Relaxed crystal structures

KSn2 (P63/mmc), relaxed in r2SCAN:
{"group": "P6_3/mmc", "cell": {"a": 6.429, "c": 10.436}, "sites": [["K", "4f", "1/3", "2/3", 0.0655], ["Sn", "2a", 0, 0, 0], ["Sn", "6h", 0.8316, 0.6632, 0.25]]}

KPb2 (P63/mmc), relaxed in r2SCAN:
{"group": "P6_3/mmc", "cell": {"a": 6.715, "c": 10.834}, "sites": [["K", "4f", "1/3", "2/3", 0.0651], ["Pb", "2a", 0, 0, 0], ["Pb", "6h", 0.8333, 0.6666, 0.25]]}

K3Cd2In2As4 (I-4m2), relaxed in r2SCAN:
{"group": "I-4m2", "cell": {"a": 4.637, "c": 29.75}, "sites": [["K", "2a", 0, 0, 0], ["K", "4e", 0, 0, 0.2907], ["As", "4e", 0, 0, 0.4335], ["As", "4e", 0, 0, 0.1721], ["Cd", "4f", 0, 0.5, 0.1169], ["In", "4f", 0, 0.5, 0.8828]]}

KBe2Sb2 (I4/mmm), relaxed in r2SCAN:
{"group": "I4/mmm", "cell": {"a": 3.84, "c": 16.19}, "sites": [["K", "2a", 0, 0, 0], ["Be", "4d", 0, 0.5, 0.25], ["Sb", "4e", 0, 0, 0.3493]]}

KCu2Te2 (I4/mmm), relaxed in PBEsol:
{"group": "I4/mmm", "cell": {"a": 4.028, "c": 15.267}, "sites": [["K", "2a", 0, 0, 0], ["Cu", "4d", 0, 0.5, 0.25], ["Te", "4e", 0, 0, 0.3567]]}

K3Pd4Au11 (P6/mmm), relaxed in r2SCAN:
{"group": "P6/mmm", "cell": {"a": 5.647, "c": 13.432}, "sites": [["K", "1a", 0, 0, 0], ["K", "2e", 0, 0, 0.3382], ["Au", "2c", "1/3", "2/3", 0], ["Pd", "4h", "1/3", "2/3", 0.3341], ["Au", "6i", 0.5, 0, 0.1701], ["Au", "3g", 0.5, 0, 0.5]]}

K3Pd4Ag11 (P6/mmm), relaxed in r2SCAN:
{"group": "P6/mmm", "cell": {"a": 5.681, "c": 13.442}, "sites": [["K", "1a", 0, 0, 0], ["K", "2e", 0, 0, 0.3384], ["Ag", "2c", "1/3", "2/3", 0], ["Pd", "4h", "1/3", "2/3", 0.3348], ["Ag", "6i", 0.5, 0, 0.1706], ["Ag", "3g", 0.5, 0, 0.5]]}

K3Pd4Ag6Au5 (P6/mmm), relaxed in r2SCAN:
{"group": "P6/mmm", "cell": {"a": 5.679, "c": 13.397}, "sites": [["K", "1a", 0, 0, 0], ["K", "2e", 0, 0, 0.3457], ["Au", "2c", "1/3", "2/3", 0], ["Pd", "4h", "1/3", "2/3", 0.3337], ["Ag", "6i", 0.5, 0, 0.17], ["Au", "3g", 0.5, 0, 0.5]]}

K3Pt4Au11 (P6/mmm), relaxed in r2SCAN:
{"group": "P6/mmm", "cell": {"a": 5.737, "c": 13.133}, "sites": [["K", "1a", 0, 0, 0], ["K", "2e", 0, 0, 0.338], ["Au", "2c", "1/3", "2/3", 0], ["Pt", "4h", "1/3", "2/3", 0.3355], ["Au", "6i", 0.5, 0, 0.1709], ["Au", "3g", 0.5, 0, 0.5]]}
